Relaxed surfaces of SNd2Ni2 (R-3m)

Miller indices refer to the conventional cell with roughly a = 4.0 Å, c = 23.0 Å. A slab's termination, or an adsorbate's site, needn't be the most stable one. Unless it was free, the lattice is the bulk crystal's, which may come from another functional.

A (01-15) slab (16 Nd, 16 Ni and 8 S atoms), relaxed in r2SCAN:
40
Lattice="3.9784 0 0 0 19.1317 0 0 0 24.6525" pbc="T T F"
Ni 0 4.022 7.984
Ni 1.989 13.587 7.984
Nd 1.989 6.128 8.149
S 0 8.271 8.091
Nd 0 15.694 8.149
S 1.989 17.836 8.091
Nd 0 0.912 8.449
Nd 1.989 10.478 8.449
Ni 1.989 3.115 8.656
Ni 0 12.681 8.656
Ni 1.989 1.785 10.517
Ni 0 11.351 10.517
Nd 0 4.025 10.733
Nd 1.989 13.591 10.733
S 1.989 6.222 10.937
S 0 15.788 10.937
Nd 0 8.397 11.122
Nd 1.989 17.963 11.122
Ni 0 1.011 11.355
Ni 1.989 10.577 11.355
Ni 1.989 9.33 13.297
Ni 0 18.896 13.297
Nd 1.989 1.945 13.531
Nd 0 11.51 13.531
S 0 4.12 13.716
S 1.989 13.685 13.716
Nd 1.989 6.316 13.919
Nd 0 15.882 13.919
Ni 0 8.557 14.135
Ni 1.989 18.122 14.135
Ni 0 7.226 15.997
Ni 1.989 16.792 15.997
Nd 1.989 9.429 16.203
Nd 0 18.995 16.203
Nd 0 4.213 16.503
Nd 1.989 13.779 16.503
S 1.989 2.071 16.562
S 0 11.637 16.562
Ni 1.989 6.32 16.668
Ni 0 15.886 16.668

A (0001) slab (8 Nd, 8 Ni and 4 S atoms), relaxed in r2SCAN:
20
Lattice="3.9784 0 0 0 6.8908 0 0 0 30.8212" pbc="T T F"
S 0 2.267 8.048
Nd 1.989 3.346 9.609
Nd 0 0.095 9.751
Ni 1.989 5.728 11.533
Ni 1.989 1.145 11.567
Ni 0 4.587 11.559
Ni 0 2.304 11.716
Nd 1.989 3.457 13.596
Nd 0 6.882 13.586
S 1.989 1.149 15.411
S 0 4.594 15.411
Nd 0 2.306 17.236
Nd 1.989 5.731 17.226
Ni 0 6.883 19.106
Ni 1.989 1.152 19.256
Ni 1.989 3.46 19.29
Ni 0 4.6 19.263
Nd 0 2.202 21.071
Nd 1.989 5.842 21.214
S 0 0.03 22.775

A (01-18) slab (20 Nd, 20 Ni and 10 S atoms, net moment 0.2 μB), relaxed in r2SCAN:
50
Lattice="3.9784 0 0 0 23.912 0 0 0 26.5435" pbc="T T F"
S 1.989 4.459 7.893
Nd 0 6.232 8.494
Nd 0 18.357 8.522
Ni 0 9.291 8.848
Ni 0 21.29 8.757
Ni 1.989 20.215 9.169
Ni 1.989 8.323 9.399
Nd 1.989 23.263 9.388
Nd 1.989 11.255 9.496
S 0 1.337 9.946
S 0 13.324 9.892
Nd 1.989 3.452 10.508
Nd 1.989 15.356 10.645
Ni 1.989 18.347 10.572
Ni 1.989 6.541 10.857
Ni 0 17.429 11.288
Ni 0 5.538 11.402
Nd 0 20.559 11.422
Nd 0 8.645 11.546
S 1.989 22.648 12.114
S 1.989 10.741 12.254
Nd 0 0.822 12.857
Ni 0 3.833 12.934
Nd 0 12.813 12.902
Ni 0 15.783 12.907
Ni 1.989 2.911 13.61
Ni 1.989 14.873 13.637
Nd 1.989 17.842 13.641
Nd 1.989 5.922 13.686
S 0 19.915 14.29
S 0 8.008 14.429
Nd 1.989 22.01 14.998
Ni 1.989 1.206 15.142
Nd 1.989 10.096 15.121
Ni 1.989 13.227 15.255
Ni 0 0.203 15.687
Nd 0 15.3 15.899
Nd 0 3.292 16.035
Ni 0 12.308 15.971
S 1.989 5.407 16.598
S 1.989 17.332 16.651
Nd 0 19.401 17.048
Ni 0 22.333 17.145
Nd 0 7.393 17.156
Ni 0 10.441 17.375
Ni 1.989 21.365 17.695
Ni 1.989 9.366 17.786
Nd 1.989 0.512 18.049
Nd 1.989 12.298 18.021
S 0 2.284 18.65

A (10-17) slab (20 Nd, 20 Ni and 10 S atoms), relaxed in r2SCAN:
50
Lattice="3.9784 0 0 0 22.1956 0 0 0 25.8761" pbc="T T F"
Ni 0 8.843 8.023
Ni 1.989 19.941 8.023
Nd 1.989 0.89 8.132
Nd 0 11.988 8.132
S 1.989 3.869 8.19
S 0 14.967 8.19
Nd 1.989 6.72 8.54
Nd 0 17.818 8.54
Ni 1.989 9.796 8.628
Ni 0 20.894 8.628
Ni 0 0.461 10.115
Ni 1.989 11.559 10.115
Nd 0 3.45 10.271
Nd 1.989 14.548 10.271
S 0 6.359 10.577
S 1.989 17.457 10.577
Nd 0 9.284 10.781
Nd 1.989 20.381 10.781
Ni 1.989 1.243 10.981
Ni 0 12.34 10.981
Ni 1.989 2.943 12.513
Ni 0 14.041 12.513
Nd 1.989 5.934 12.721
Nd 0 17.032 12.721
S 1.989 8.869 12.938
S 0 19.967 12.938
Nd 0 0.706 13.155
Nd 1.989 11.804 13.155
Ni 0 3.697 13.363
Ni 1.989 14.795 13.363
Ni 0 5.398 14.895
Ni 1.989 16.495 14.895
Nd 0 8.454 15.095
Nd 1.989 19.552 15.095
S 1.989 0.281 15.299
S 0 11.379 15.299
Nd 1.989 3.19 15.605
Nd 0 14.288 15.605
Ni 1.989 6.179 15.761
Ni 0 17.276 15.761
Ni 1.989 7.942 17.248
Ni 0 19.04 17.248
Nd 1.989 11.018 17.337
Nd 0 22.116 17.337
S 0 2.771 17.686
Nd 0 5.75 17.744
S 1.989 13.869 17.686
Nd 1.989 16.847 17.744
Ni 0 8.895 17.853
Ni 1.989 19.993 17.853
